Relaxed structures from a DFT study of an adlayer of NH2 on Al/Rh-terminated RhAl(110)

They can include metastable forms and reference structures, such as a clean host or a free molecule. Learned potentials proposed many of the starting structures, and made any amorphous part.

A slab (Al32H24N12Rh32), relaxed in rev-vdW-DF2 with the first 32 atoms held:
100
Lattice="10.3569 0 0 -3.4523 9.7646 0 0 0 22.5" pbc="T T F"
Rh 0.863 1.221 6
Al 3.452 1.221 6
Rh 6.042 1.221 6
Al 8.631 1.221 6
Al 0 3.662 6
Rh 2.589 3.662 6
Al 5.178 3.662 6
Rh 7.768 3.662 6
Rh -0.863 6.103 6
Al 1.726 6.103 6
Rh 4.315 6.103 6
Al 6.905 6.103 6
Al -1.726 8.544 6
Rh 0.863 8.544 6
Al 3.452 8.544 6
Rh 6.042 8.544 6
Al 0 0 8.114
Rh 2.589 0 8.114
Al 5.178 0 8.114
Rh 7.768 0 8.114
Rh -0.863 2.441 8.114
Al 1.726 2.441 8.114
Rh 4.315 2.441 8.114
Al 6.905 2.441 8.114
Al -1.726 4.882 8.114
Rh 0.863 4.882 8.114
Al 3.452 4.882 8.114
Rh 6.042 4.882 8.114
Rh -2.589 7.324 8.114
Al 0 7.324 8.114
Rh 2.589 7.324 8.114
Al 5.179 7.324 8.114
Rh 2.575 3.671 10.14
Rh 0.879 1.207 10.171
Al 3.455 1.192 10.171
Rh 6.061 1.235 10.207
Al 8.629 1.217 10.207
Al -0.002 3.662 10.19
Al 5.201 3.665 10.186
Al 1.7 6.108 10.186
Rh 4.327 6.087 10.184
Rh 0.837 8.521 10.189
Rh 6.051 8.529 10.199
Al 3.414 8.579 10.198
Rh 7.752 3.705 10.302
Al 6.902 6.1 10.275
Al -1.746 8.545 10.27
Rh -0.914 6.144 10.35
Rh 4.251 2.448 12.046
Rh 2.617 7.276 12.147
Rh 2.615 0.074 12.189
Rh -0.733 2.333 12.15
Rh 0.967 4.778 12.158
Rh 4.301 9.742 12.182
Rh 5.977 4.835 12.306
Al 5.1 7.367 12.297
Rh 7.642 7.381 12.348
Al 3.412 4.853 12.362
Al -1.502 4.768 12.646
Al 0.14 0.088 12.734
Al 6.998 2.417 12.685
Al 0.142 7.351 12.672
Al 1.802 2.451 12.809
Al 5.515 0.21 13.331
N 7.377 4.754 13.888
N 6.032 7.508 13.939
N 8.503 2.348 14.001
N 4.439 4.999 13.956
N -1.314 7.277 13.953
N -0.085 4.782 14.067
N 1.612 7.219 14.065
N 0.329 9.717 14.063
N 5.718 2.012 14.165
H 4.781 2.431 14.279
N 3.59 9.407 14.332
H 8.765 1.442 14.399
H 7.273 5.639 14.381
H 1.904 6.303 14.412
H -1.537 8.152 14.43
H 6.042 8.409 14.443
H 3.447 0.806 14.529
H 0.284 3.923 14.487
H 4.442 5.889 14.459
H 3.887 8.448 14.502
H 8.854 3.073 14.632
H 7.215 4.005 14.564
H 4.694 4.252 14.603
H -1.407 6.512 14.626
H 6.16 6.764 14.626
N 0.121 0.205 14.665
N 2.205 2.61 14.664
H 0.209 5.563 14.658
H 1.928 7.918 14.744
H 0.148 8.927 14.687
H 7.528 0.245 15.002
H 0.283 1.157 15.001
H 2.501 3.516 15.033
H 6.114 1.931 15.111
H -2.807 9.35 15.289
H 1.966 1.997 15.444

A slab (Al32H24N12Rh32), relaxed in rev-vdW-DF2 with the first 32 atoms held:
100
Lattice="10.3569 0 0 -3.4523 9.7646 0 0 0 22.5" pbc="T T F"
Rh 0.863 1.221 6
Al 3.452 1.221 6
Rh 6.042 1.221 6
Al 8.631 1.221 6
Al 0 3.662 6
Rh 2.589 3.662 6
Al 5.178 3.662 6
Rh 7.768 3.662 6
Rh -0.863 6.103 6
Al 1.726 6.103 6
Rh 4.315 6.103 6
Al 6.905 6.103 6
Al -1.726 8.544 6
Rh 0.863 8.544 6
Al 3.452 8.544 6
Rh 6.042 8.544 6
Al 0 0 8.114
Rh 2.589 0 8.114
Al 5.178 0 8.114
Rh 7.768 0 8.114
Rh -0.863 2.441 8.114
Al 1.726 2.441 8.114
Rh 4.315 2.441 8.114
Al 6.905 2.441 8.114
Al -1.726 4.882 8.114
Rh 0.863 4.882 8.114
Al 3.452 4.882 8.114
Rh 6.042 4.882 8.114
Rh -2.589 7.324 8.114
Al 0 7.324 8.114
Rh 2.589 7.324 8.114
Al 5.179 7.324 8.114
Rh 0.893 1.193 10.174
Al 8.613 1.239 10.155
Rh 2.619 3.634 10.174
Al -0.017 3.68 10.155
Al 1.709 6.122 10.155
Rh 4.345 6.076 10.174
Rh 6.072 8.517 10.174
Al 3.435 8.563 10.155
Al 3.456 1.202 10.262
Rh 5.999 1.257 10.286
Al 5.182 3.643 10.262
Rh 7.726 3.697 10.286
Rh -0.905 6.139 10.286
Al 6.908 6.085 10.262
Al -1.723 8.526 10.262
Rh 0.821 8.58 10.287
Rh -0.778 2.378 12.108
Rh 0.949 4.819 12.107
Rh 2.675 7.261 12.108
Rh 4.401 9.702 12.108
Al -0.005 0.019 12.343
Rh 4.254 2.429 12.323
Al 1.721 2.46 12.343
Al 3.447 4.902 12.343
Rh 5.98 4.87 12.323
Al 5.173 7.343 12.343
Rh 7.706 7.311 12.323
Rh -0.924 9.752 12.323
Al 7.14 2.341 12.649
Al -1.491 4.782 12.648
Al 0.236 7.223 12.649
Al 1.962 9.664 12.649
N 5.69 2.28 13.913
N 7.416 4.721 13.912
N -1.214 7.162 13.912
N 0.512 9.603 13.913
N 0.915 0.241 14.008
N 2.641 2.683 14.009
N 4.367 5.124 14.009
N 6.094 7.565 14.008
N 8.626 2.271 14.086
N -0.005 4.712 14.086
N 1.721 7.153 14.086
N 3.447 9.594 14.087
H 3.842 0.696 14.449
H 0.939 1.165 14.448
H 8.982 1.379 14.434
H 5.567 3.138 14.448
H 2.664 3.606 14.448
H 0.351 3.819 14.433
H 7.294 5.578 14.448
H 4.389 6.048 14.448
H 2.076 6.26 14.433
H -1.336 8.019 14.448
H 6.117 8.489 14.448
H 3.804 8.702 14.434
H 5.633 1.498 14.572
H 7.359 3.94 14.572
H -1.271 6.38 14.571
H 0.455 8.821 14.572
H 7.266 0.571 14.691
H 2.781 1.981 14.739
H 8.991 3.012 14.69
H 4.506 4.422 14.74
H 0.36 5.452 14.691
H 6.234 6.863 14.739
H 2.087 7.893 14.69
H -2.399 9.304 14.739

A slab (Al32H24N12Rh32), relaxed in rev-vdW-DF2 with the first 32 atoms held:
100
Lattice="10.3569 0 0 -3.4523 9.7646 0 0 0 22.5" pbc="T T F"
Rh 0.863 1.221 6
Al 3.452 1.221 6
Rh 6.042 1.221 6
Al 8.631 1.221 6
Al 0 3.662 6
Rh 2.589 3.662 6
Al 5.178 3.662 6
Rh 7.768 3.662 6
Rh -0.863 6.103 6
Al 1.726 6.103 6
Rh 4.315 6.103 6
Al 6.905 6.103 6
Al -1.726 8.544 6
Rh 0.863 8.544 6
Al 3.452 8.544 6
Rh 6.042 8.544 6
Al 0 0 8.114
Rh 2.589 0 8.114
Al 5.178 0 8.114
Rh 7.768 0 8.114
Rh -0.863 2.441 8.114
Al 1.726 2.441 8.114
Rh 4.315 2.441 8.114
Al 6.905 2.441 8.114
Al -1.726 4.882 8.114
Rh 0.863 4.882 8.114
Al 3.452 4.882 8.114
Rh 6.042 4.882 8.114
Rh -2.589 7.324 8.114
Al 0 7.324 8.114
Rh 2.589 7.324 8.114
Al 5.179 7.324 8.114
Rh 0.85 1.23 10.141
Al 3.475 1.224 10.185
Al 8.629 1.22 10.19
Rh 2.601 3.645 10.183
Al -0.026 3.666 10.186
Rh -0.889 6.08 10.188
Al 1.687 6.136 10.199
Rh 4.325 6.088 10.2
Al -1.722 8.515 10.171
Al 3.451 8.54 10.207
Rh 6.058 8.53 10.171
Rh 0.884 8.558 10.206
Rh 6.027 1.263 10.302
Al 5.176 3.658 10.275
Al 6.885 6.103 10.269
Rh 7.716 3.703 10.351
Rh 2.529 0.004 12.046
Rh 0.891 4.832 12.147
Rh 4.446 9.654 12.15
Rh -0.759 2.336 12.158
Rh 2.572 7.301 12.182
Rh -2.563 7.395 12.189
Rh 4.252 2.393 12.306
Al 3.373 4.925 12.296
Rh 5.915 4.939 12.348
Al 1.687 2.41 12.362
Al 7.132 2.324 12.648
Al -1.585 4.908 12.671
Al 5.319 7.41 12.737
Al 1.819 9.74 12.688
Al 0.078 0.008 12.807
Al 0.338 7.538 13.336
N 5.652 2.314 13.887
N 4.305 5.067 13.939
N 2.714 2.557 13.956
N 7.316 4.835 13.953
N 3.325 9.671 14.001
N 8.548 2.337 14.068
N -0.114 4.777 14.064
N -1.397 7.274 14.063
N 0.542 9.338 14.173
N 1.866 6.965 14.333
H -0.396 9.752 14.293
H 5.548 3.199 14.38
H 0.174 3.861 14.413
H 7.093 5.711 14.429
H 4.313 5.966 14.443
H 3.589 8.766 14.398
H 8.92 1.479 14.487
H 2.714 3.447 14.46
H 2.16 6.004 14.502
H -1.734 8.126 14.531
H 7.127 0.633 14.631
H 5.488 1.566 14.565
H 2.969 1.81 14.603
H 7.223 4.071 14.627
H 4.431 4.32 14.624
N 0.483 0.171 14.661
H 8.839 3.118 14.661
H 0.204 5.476 14.742
H -1.576 6.482 14.684
N 5.299 7.53 14.667
H 0.773 1.08 15.026
H 2.354 7.566 15.001
H 5.469 8.481 15
H 0.943 9.254 15.117
H 5.819 6.909 15.294
H -3.207 9.326 15.444

A slab (Al32H24N12Rh32), relaxed in rev-vdW-DF2 with the first 32 atoms held:
100
Lattice="10.3569 0 0 -3.4523 9.7646 0 0 0 22.5" pbc="T T F"
Rh 0.863 1.221 6
Al 3.452 1.221 6
Rh 6.042 1.221 6
Al 8.631 1.221 6
Al 0 3.662 6
Rh 2.589 3.662 6
Al 5.178 3.662 6
Rh 7.768 3.662 6
Rh -0.863 6.103 6
Al 1.726 6.103 6
Rh 4.315 6.103 6
Al 6.905 6.103 6
Al -1.726 8.544 6
Rh 0.863 8.544 6
Al 3.452 8.544 6
Rh 6.042 8.544 6
Al 0 0 8.114
Rh 2.589 0 8.114
Al 5.178 0 8.114
Rh 7.768 0 8.114
Rh -0.863 2.441 8.114
Al 1.726 2.441 8.114
Rh 4.315 2.441 8.114
Al 6.905 2.441 8.114
Al -1.726 4.882 8.114
Rh 0.863 4.882 8.114
Al 3.452 4.882 8.114
Rh 6.042 4.882 8.114
Rh -2.589 7.324 8.114
Al 0 7.324 8.114
Rh 2.589 7.324 8.114
Al 5.179 7.324 8.114
Rh 0.893 1.196 10.176
Al 8.611 1.237 10.157
Rh 2.622 3.636 10.177
Al -0.011 3.679 10.16
Rh -0.909 6.129 10.237
Al 1.722 6.118 10.168
Rh 4.338 6.076 10.203
Al 3.427 8.542 10.194
Rh 6.069 8.517 10.181
Rh 0.845 8.58 10.235
Al 3.462 1.206 10.264
Rh 6.004 1.253 10.291
Al 5.19 3.638 10.27
Rh 7.732 3.698 10.284
Al 6.905 6.088 10.263
Al -1.724 8.54 10.26
Rh -0.778 2.378 12.111
Rh 0.93 4.834 12.124
Rh 4.402 9.701 12.12
Rh 2.557 7.277 12.211
Rh 2.541 0.023 12.329
Rh 4.264 2.418 12.331
Al 1.714 2.484 12.342
Al 3.432 4.893 12.32
Rh 6.007 4.875 12.324
Al 0.048 7.279 12.331
Rh 7.747 7.297 12.324
Al 5.15 7.351 12.342
Al 0.001 0.016 12.352
Al 7.134 2.35 12.659
Al -1.479 4.772 12.667
Al 1.949 9.646 12.729
N 5.687 2.293 13.926
N 7.436 4.74 13.928
N 4.452 5.142 13.911
N -1.066 7.176 13.907
N 6.155 7.545 13.949
N 0.91 0.241 14.02
N 2.677 2.689 13.985
N 0.496 9.572 13.958
N 8.629 2.289 14.086
N 0.039 4.713 14.123
N 3.455 9.645 14.067
H 8.977 1.394 14.435
H 2.721 3.601 14.447
H 7.317 5.61 14.447
H 4.228 6.045 14.368
N 2.56 7.067 14.38
H -1.305 8.011 14.436
H 6.107 8.452 14.419
H 0.932 1.161 14.467
H 5.554 3.141 14.473
H 0.395 3.825 14.481
H -1.125 6.37 14.536
H 0.405 8.704 14.494
H 3.617 8.714 14.472
H 3.852 0.58 14.619
H 5.645 1.504 14.577
H 7.363 3.968 14.597
H 2.208 6.129 14.601
H 7.273 0.6 14.694
H 2.835 1.964 14.687
H 8.997 3.027 14.693
H 4.593 4.455 14.653
H 0.456 5.457 14.687
H 6.128 6.817 14.667
H -2.413 9.297 14.746
H 1.925 7.707 14.867

A slab (Al32H28N14Rh32), relaxed in rev-vdW-DF2 with the first 32 atoms held:
106
Lattice="10.3569 0 0 -3.4523 9.7646 0 0 0 22.5" pbc="T T F"
Rh 0.863 1.221 6
Al 3.452 1.221 6
Rh 6.042 1.221 6
Al 8.631 1.221 6
Al 0 3.662 6
Rh 2.589 3.662 6
Al 5.178 3.662 6
Rh 7.768 3.662 6
Rh -0.863 6.103 6
Al 1.726 6.103 6
Rh 4.315 6.103 6
Al 6.905 6.103 6
Al -1.726 8.544 6
Rh 0.863 8.544 6
Al 3.452 8.544 6
Rh 6.042 8.544 6
Al 0 0 8.114
Rh 2.589 0 8.114
Al 5.178 0 8.114
Rh 7.768 0 8.114
Rh -0.863 2.441 8.114
Al 1.726 2.441 8.114
Rh 4.315 2.441 8.114
Al 6.905 2.441 8.114
Al -1.726 4.882 8.114
Rh 0.863 4.882 8.114
Al 3.452 4.882 8.114
Rh 6.042 4.882 8.114
Rh -2.589 7.324 8.114
Al 0 7.324 8.114
Rh 2.589 7.324 8.114
Al 5.179 7.324 8.114
Rh 0.824 1.233 10.171
Al 3.444 1.21 10.16
Rh 6.064 1.225 10.155
Rh 2.605 3.644 10.189
Al 5.197 3.667 10.227
Rh -0.902 6.115 10.171
Al 1.718 6.093 10.159
Rh 4.338 6.107 10.155
Rh 0.879 8.527 10.189
Al 3.47 8.549 10.227
Al 8.631 1.222 10.274
Al 0.054 3.629 10.29
Rh 7.797 3.641 10.275
Al 6.905 6.104 10.274
Al -1.672 8.511 10.29
Rh 6.071 8.524 10.275
Rh 4.331 2.387 12.131
Rh 2.605 7.269 12.131
Rh 2.678 0.103 12.197
Rh 0.952 4.986 12.196
Rh 7.594 0.077 12.252
Al -1.555 4.873 12.251
Rh 5.868 4.96 12.252
Al -3.282 9.755 12.251
Rh 9.489 2.419 12.379
Rh 7.763 7.301 12.379
Al 3.413 4.712 12.501
Al 1.687 9.594 12.5
Al 6.802 2.535 12.717
Al 5.076 7.417 12.717
N -0.24 0.94 13.8
N -1.966 5.822 13.801
Al 1.326 3.063 13.88
Al -0.4 7.945 13.88
N 2.353 1.399 13.953
N 5.374 2.191 14.006
N 8.174 2.94 13.994
N 0.627 6.281 13.953
N 3.648 7.073 14.007
N 6.448 7.822 13.994
H 9.171 0.748 14.226
H 3.311 1.679 14.196
H 7.445 5.63 14.226
H 1.585 6.561 14.196
N 7.691 0.14 14.425
N 2.896 4.201 14.378
N 5.964 5.023 14.424
N 1.17 9.083 14.377
H 5.344 1.322 14.536
H 8.406 3.819 14.456
H 3.618 6.204 14.536
H 6.68 8.702 14.456
H 0.393 1.163 14.567
H 5.216 2.981 14.631
H -1.332 6.044 14.567
H 3.49 7.863 14.631
H 2.094 0.69 14.663
H 8.239 2.159 14.66
H 0.369 5.572 14.663
H 6.513 7.041 14.66
H 6.829 0.354 14.93
H 6.36 4.189 14.869
H 5.103 5.236 14.929
H 4.635 9.071 14.87
H 3.578 3.698 14.956
H 2.439 4.877 15
H 1.852 8.58 14.955
H 0.712 9.759 15
N 0.467 3.443 15.504
N -1.259 8.325 15.505
H -0.432 3.051 15.78
H -2.157 7.933 15.781
H 1.044 3.485 16.348
H -0.681 8.367 16.348

A slab (Al32H28N14Rh32), relaxed in rev-vdW-DF2 with the first 32 atoms held:
106
Lattice="10.3569 0 0 -3.4523 9.7646 0 0 0 22.5" pbc="T T F"
Rh 0.863 1.221 6
Al 3.452 1.221 6
Rh 6.042 1.221 6
Al 8.631 1.221 6
Al 0 3.662 6
Rh 2.589 3.662 6
Al 5.178 3.662 6
Rh 7.768 3.662 6
Rh -0.863 6.103 6
Al 1.726 6.103 6
Rh 4.315 6.103 6
Al 6.905 6.103 6
Al -1.726 8.544 6
Rh 0.863 8.544 6
Al 3.452 8.544 6
Rh 6.042 8.544 6
Al 0 0 8.114
Rh 2.589 0 8.114
Al 5.178 0 8.114
Rh 7.768 0 8.114
Rh -0.863 2.441 8.114
Al 1.726 2.441 8.114
Rh 4.315 2.441 8.114
Al 6.905 2.441 8.114
Al -1.726 4.882 8.114
Rh 0.863 4.882 8.114
Al 3.452 4.882 8.114
Rh 6.042 4.882 8.114
Rh -2.589 7.324 8.114
Al 0 7.324 8.114
Rh 2.589 7.324 8.114
Al 5.179 7.324 8.114
Rh 0.826 1.235 10.169
Al 3.44 1.207 10.157
Rh 6.062 1.228 10.157
Rh 2.594 3.647 10.184
Al 5.205 3.672 10.223
Rh -0.895 6.115 10.187
Al 1.715 6.102 10.165
Rh 4.335 6.11 10.158
Rh 0.875 8.537 10.185
Al 3.464 8.553 10.225
Al 8.632 1.218 10.274
Al 0.051 3.627 10.288
Rh 7.801 3.633 10.283
Al 6.903 6.097 10.276
Al -1.674 8.512 10.294
Rh 6.066 8.525 10.268
Rh 4.329 2.386 12.114
Rh 2.583 7.293 12.129
Rh 2.68 0.097 12.202
Rh 0.907 5.013 12.208
Al -3.287 9.761 12.239
Rh 7.601 0.07 12.251
Al 3.426 4.777 12.338
Al -1.583 4.871 12.258
Rh 5.88 4.961 12.263
Rh -0.84 2.423 12.392
Rh 7.732 7.304 12.38
Al 1.68 9.606 12.557
Al 6.825 2.53 12.72
Al 5.054 7.4 12.726
N -0.227 0.926 13.817
N -2.04 5.805 13.814
Al 1.265 2.952 13.897
N 0.554 6.306 13.94
Al -0.399 8.008 13.893
N 2.37 1.358 13.992
N 5.374 2.206 13.964
N 8.189 2.939 14.009
N 3.629 7.042 14.021
N 6.428 7.833 14.008
N 2.769 4.193 14.121
H 9.173 0.748 14.236
H 3.319 1.677 14.225
H 7.378 5.552 14.163
H 1.523 6.574 14.167
N 7.696 0.146 14.421
H 6.608 8.754 14.413
N 1.192 9.092 14.447
H 5.238 3.08 14.507
H 8.444 3.808 14.478
N 5.685 4.824 14.479
H 3.654 6.156 14.522
H 0.424 1.065 14.591
H 5.335 1.379 14.555
H 3.61 3.858 14.616
H -1.465 6.095 14.606
H 2.143 0.641 14.706
H 8.254 2.155 14.67
H 2.366 4.917 14.725
H 0.289 5.606 14.655
H 6.616 7.13 14.724
H 3.478 7.8 14.684
H 6.837 0.404 14.908
H 4.58 9.054 14.869
H 6.435 4.378 15.022
H 5.417 5.665 14.997
H 1.876 8.569 15.004
H 4.216 0.005 15.089
N 0.474 3.426 15.526
N -1.275 8.346 15.519
H -2.214 8.049 15.777
H -0.382 2.998 15.876
H 1.093 3.554 16.329
H -0.715 8.345 16.374

A slab (Al32H30N15Rh32), relaxed in rev-vdW-DF2 with the first 32 atoms held:
109
Lattice="10.3569 0 0 -3.4523 9.7646 0 0 0 22.5" pbc="T T F"
Rh 0.863 1.221 6
Al 3.452 1.221 6
Rh 6.042 1.221 6
Al 8.631 1.221 6
Al 0 3.662 6
Rh 2.589 3.662 6
Al 5.178 3.662 6
Rh 7.768 3.662 6
Rh -0.863 6.103 6
Al 1.726 6.103 6
Rh 4.315 6.103 6
Al 6.905 6.103 6
Al -1.726 8.544 6
Rh 0.863 8.544 6
Al 3.452 8.544 6
Rh 6.042 8.544 6
Al 0 0 8.114
Rh 2.589 0 8.114
Al 5.178 0 8.114
Rh 7.768 0 8.114
Rh -0.863 2.441 8.114
Al 1.726 2.441 8.114
Rh 4.315 2.441 8.114
Al 6.905 2.441 8.114
Al -1.726 4.882 8.114
Rh 0.863 4.882 8.114
Al 3.452 4.882 8.114
Rh 6.042 4.882 8.114
Rh -2.589 7.324 8.114
Al 0 7.324 8.114
Rh 2.589 7.324 8.114
Al 5.179 7.324 8.114
Al 3.467 8.568 10.136
Rh 0.85 1.218 10.161
Al 3.409 1.195 10.243
Rh 6.01 1.239 10.158
Al 8.656 1.225 10.209
Rh 2.589 3.672 10.17
Rh 7.776 3.668 10.215
Rh -0.85 6.074 10.19
Al 1.717 6.087 10.206
Rh 4.381 6.077 10.208
Rh 6.049 8.531 10.169
Rh 0.831 8.575 10.183
Al 0.02 3.655 10.338
Al 5.231 3.678 10.261
Al -1.72 8.515 10.272
Al 6.92 6.082 10.399
Rh 2.648 7.411 12.018
Rh 4.211 9.739 12.124
Rh 4.271 2.344 12.177
Al 6.935 2.385 12.242
Al 3.541 4.832 12.208
Rh 2.593 0.015 12.304
Rh -0.738 2.318 12.3
Rh 0.949 4.882 12.304
Rh -2.378 7.215 12.344
Al 6.877 9.652 12.279
Al 0.122 7.426 12.387
Rh 6.256 4.822 12.538
H 5.037 8.384 13.377
Al 1.375 2.505 13.788
N 2.643 5.357 13.818
N 6.459 0.029 13.934
N 5.82 8.886 13.892
Al 1.104 9.733 13.902
N 3.274 2.748 13.997
N 6.291 2.97 13.974
Al 8.34 4.482 14.035
N -0.274 5.174 14.02
H 2.548 6.373 13.957
H 5.283 2.882 14.129
N 1.625 0.643 14.23
N 8.944 2.645 14.309
H 4.486 5.881 14.312
H -0.19 6.149 14.304
H 6.632 0.918 14.426
H 3.523 3.651 14.406
N 5.511 5.853 14.388
N 0.723 7.881 14.365
H 5.367 9.626 14.441
H 0.757 0.206 14.555
H 8.224 1.972 14.567
N -2.258 7.405 14.58
H -1.794 8.316 14.603
H 3.333 9.054 14.572
H 3.503 2.049 14.731
H 0.295 4.673 14.724
H 2.254 4.885 14.654
H 6.693 3.298 14.878
H 1.476 7.405 14.879
H 2.28 0.6 15.03
H -0.673 2.543 15.012
Al 6.309 7.423 15.02
H 5.695 5.115 15.081
H -1.72 6.732 15.134
H -0.038 7.944 15.052
N 1.167 3.261 15.587
N 4.226 0.671 15.663
N 7.756 4.662 15.844
H 4.874 1.353 16.067
H 1.922 2.897 16.177
H 0.384 3.42 16.226
H 7.335 5.427 16.378
H 0.599 9.75 16.402
H 8.325 4.133 16.508
N 5.914 7.652 16.777
H 5.111 7.242 17.248
H 6.364 8.311 17.408

A slab (Al32H30N15Rh32), relaxed in rev-vdW-DF2 with the first 32 atoms held:
109
Lattice="10.3569 0 0 -3.4523 9.7646 0 0 0 22.5" pbc="T T F"
Rh 0.863 1.221 6
Al 3.452 1.221 6
Rh 6.042 1.221 6
Al 8.631 1.221 6
Al 0 3.662 6
Rh 2.589 3.662 6
Al 5.178 3.662 6
Rh 7.768 3.662 6
Rh -0.863 6.103 6
Al 1.726 6.103 6
Rh 4.315 6.103 6
Al 6.905 6.103 6
Al -1.726 8.544 6
Rh 0.863 8.544 6
Al 3.452 8.544 6
Rh 6.042 8.544 6
Al 0 0 8.114
Rh 2.589 0 8.114
Al 5.178 0 8.114
Rh 7.768 0 8.114
Rh -0.863 2.441 8.114
Al 1.726 2.441 8.114
Rh 4.315 2.441 8.114
Al 6.905 2.441 8.114
Al -1.726 4.882 8.114
Rh 0.863 4.882 8.114
Al 3.452 4.882 8.114
Rh 6.042 4.882 8.114
Rh -2.589 7.324 8.114
Al 0 7.324 8.114
Rh 2.589 7.324 8.114
Al 5.179 7.324 8.114
Rh 0.873 1.222 10.144
Al 3.422 1.18 10.239
Rh 6.026 1.211 10.158
Al 8.667 1.22 10.211
Al 5.185 3.645 10.234
Rh 2.566 3.684 10.178
Rh 7.751 3.679 10.202
Rh -0.862 6.084 10.208
Al 1.726 6.114 10.235
Rh 4.371 6.073 10.217
Al -1.709 8.508 10.249
Rh 0.864 8.539 10.178
Rh 6.043 8.535 10.189
Al 3.483 8.595 10.195
Al 0.017 3.688 10.279
Al 6.894 6.069 10.381
Rh 2.688 7.457 12.106
Rh 7.779 0.043 12.245
Rh 4.258 2.32 12.18
Al 7.002 2.335 12.151
Rh -0.637 2.4 12.217
Al 3.436 4.848 12.238
Al -3.404 9.69 12.232
Rh 0.897 4.926 12.317
Rh -2.458 7.185 12.346
Rh -0.834 9.734 12.29
Al 0.141 7.421 12.398
Rh 6.062 4.68 12.507
Al 5.81 6.87 13.614
Al 1.432 2.355 13.774
N 4.049 7.468 13.832
N 5.873 9.704 13.834
Al 4.556 0.03 13.939
N 6.351 2.966 13.851
Al 8.309 4.791 13.852
N 2.443 5.146 13.884
H 3.98 8.472 13.94
N 6.434 0.269 13.991
N 3.307 2.687 14.039
H 5.359 2.822 14.068
N 8.939 2.967 14.095
N -0.268 5.306 14.058
H 2.229 6.12 14.082
N 1.768 0.526 14.244
H 6.506 1.277 14.208
H 9.23 0.852 14.278
H 3.575 3.595 14.41
H -0.145 6.253 14.411
N 0.641 7.967 14.375
H 0.86 0.137 14.505
H 8.267 2.311 14.492
N 5.316 5.329 14.54
N 7.385 7.433 14.521
H 5.756 8.996 14.568
H 6.795 3.343 14.71
H 2.057 4.585 14.65
H 4.313 5.19 14.672
H 3.68 7.045 14.691
H -2.592 8.345 14.75
H 3.536 2.014 14.798
H -0.684 3.076 14.796
H 0.185 4.697 14.768
H -0.231 8.078 14.914
H 3.335 9.6 14.858
H 1.305 7.503 15.014
H 2.372 0.526 15.08
H 5.856 4.782 15.207
H 7.811 6.747 15.155
N 1.013 3.04 15.572
N 4.279 0.673 15.744
N 7.771 4.775 15.733
H 1.877 3.046 16.124
H 4.928 1.336 16.172
H 0.356 2.534 16.176
H 8.529 4.407 16.314
H 7.245 5.419 16.327
H 0.584 9.763 16.473

A slab (Al32H30N15Rh32), relaxed in rev-vdW-DF2 with the first 32 atoms held:
109
Lattice="10.3569 0 0 -3.4523 9.7646 0 0 0 22.5" pbc="T T F"
Rh 0.863 1.221 6
Al 3.452 1.221 6
Rh 6.042 1.221 6
Al 8.631 1.221 6
Al 0 3.662 6
Rh 2.589 3.662 6
Al 5.178 3.662 6
Rh 7.768 3.662 6
Rh -0.863 6.103 6
Al 1.726 6.103 6
Rh 4.315 6.103 6
Al 6.905 6.103 6
Al -1.726 8.544 6
Rh 0.863 8.544 6
Al 3.452 8.544 6
Rh 6.042 8.544 6
Al 0 0 8.114
Rh 2.589 0 8.114
Al 5.178 0 8.114
Rh 7.768 0 8.114
Rh -0.863 2.441 8.114
Al 1.726 2.441 8.114
Rh 4.315 2.441 8.114
Al 6.905 2.441 8.114
Al -1.726 4.882 8.114
Rh 0.863 4.882 8.114
Al 3.452 4.882 8.114
Rh 6.042 4.882 8.114
Rh -2.589 7.324 8.114
Al 0 7.324 8.114
Rh 2.589 7.324 8.114
Al 5.179 7.324 8.114
Rh 0.872 1.238 10.142
Al 3.443 1.198 10.203
Rh 6.066 1.2 10.173
Al 8.659 1.257 10.234
Al 5.179 3.612 10.179
Rh 7.792 3.644 10.166
Rh 2.579 3.684 10.173
Rh -0.871 6.058 10.245
Rh 4.307 6.132 10.201
Rh 0.85 8.526 10.192
Rh 6.047 8.568 10.243
Al 0.037 3.683 10.302
Al 1.724 6.093 10.276
Al 6.954 6.058 10.294
Al -1.734 8.486 10.296
Al 3.43 8.588 10.284
Rh 2.658 0.025 12.209
Al 0.113 0.138 12.239
Rh 4.335 2.252 12.171
Rh 5.905 4.753 12.192
Al 5.369 7.211 12.224
Al 0.015 7.277 12.241
Rh 7.852 0.098 12.297
Al 6.912 2.444 12.251
Rh -0.691 2.474 12.281
Al 3.465 4.749 12.265
Rh 2.62 7.402 12.289
Rh 0.967 4.824 12.437
Rh 7.799 6.679 12.692
N 4.23 7.191 13.698
Al 4.877 0.189 13.803
Al 1.441 2.35 13.83
N 5.959 9.502 13.76
N 6.333 3.434 13.893
N 2.579 5.052 13.949
N -0.964 7.52 13.875
N 3.356 2.595 14.021
N 6.724 0.604 14.071
H 5.366 3.193 14.124
N 1.73 8.104 14.115
H -1.261 8.484 14.053
N 1.76 0.503 14.213
N 8.945 2.945 14.227
Al 8.507 4.825 14.231
H 2.385 6.017 14.212
H 4.2 6.321 14.241
H 6.15 8.562 14.227
N 0 5.145 14.339
H 4.302 7.985 14.333
H 6.712 1.569 14.43
H 3.634 3.489 14.426
H 0.831 7.725 14.425
H 0.929 0.003 14.536
H 9.286 0.472 14.46
H 8.201 2.309 14.501
N 6.824 7.046 14.524
H 2.269 4.459 14.732
H 0.388 6.014 14.694
H 7.158 0.044 14.816
H 3.58 1.897 14.75
H 6.724 3.8 14.792
H 6.213 6.289 14.84
H -0.984 7.026 14.771
H -0.668 2.775 14.909
H 0.45 4.442 14.944
H 2.41 7.965 14.868
H 2.472 0.464 14.967
H 7.536 7.155 15.254
N 4.299 0.528 15.638
N 1.206 2.941 15.681
N 7.838 4.795 15.995
H 4.803 1.208 16.214
H 1.938 2.471 16.223
H 0.725 9.464 16.225
H 0.419 3.022 16.33
H 7.355 5.516 16.526
H 8.301 4.174 16.662
